Relaxed surfaces of Sc4Pt3Ga (R3m)

Miller indices refer to the conventional cell with roughly a = 9.4 Å, c = 5.7 Å. A slab's termination, or an adsorbate's site, needn't be the most stable one. Unless it was free, the lattice is the bulk crystal's, which may come from another functional.

A (10-11) slab with Pt2Sc2 beyond the crystal's formula (Ga2Pt8Sc10), relaxed in r2SCAN:
20
Lattice="5.7071 0 0 -1.9083 5.3881 0 0 0 24.5882" pbc="T T F"
Sc -0.107 4.186 7.538
Sc 3.739 1.541 7.61
Pt 0.954 1.457 7.905
Pt 2.68 4.275 7.912
Ga 2.709 0.07 9.849
Pt -0.94 3.009 9.915
Sc 5.587 0.218 9.995
Sc 1.867 2.836 9.993
Pt 0.857 1.52 12.307
Sc 3.725 1.533 12.267
Sc -0.083 4.227 12.321
Pt 2.756 4.214 12.282
Sc -0.032 0.142 14.595
Sc 1.779 2.912 14.594
Pt 2.868 0.315 14.673
Ga 4.609 2.764 14.739
Pt 0.781 1.581 16.676
Pt 2.854 4.151 16.683
Sc 3.701 1.492 17.05
Sc -0.069 4.235 16.979

A (11-20) slab with GaPtSc2 beyond the crystal's formula (Ga3Pt7Sc10), relaxed in r2SCAN:
20
Lattice="5.7071 0 0 -1.9083 5.3881 0 0 0 24.2179" pbc="T T F"
Ga 4.615 2.67 7.183
Sc 0.026 0.085 7.465
Sc 1.769 2.921 7.452
Pt 2.885 0.284 7.696
Pt 0.775 1.606 9.668
Sc -0.052 4.231 9.736
Sc 3.744 1.542 9.818
Pt 2.847 4.197 9.882
Sc -0.002 0.22 12.109
Sc 1.915 2.757 12.109
Pt -0.865 2.991 12.109
Ga 0.963 5.382 12.109
Pt 2.847 4.197 14.336
Sc 3.744 1.542 14.4
Sc -0.052 4.231 14.481
Pt 0.775 1.606 14.55
Pt 2.885 0.284 16.521
Sc 0.026 0.085 16.753
Sc 1.769 2.921 16.766
Ga 4.615 2.67 17.035
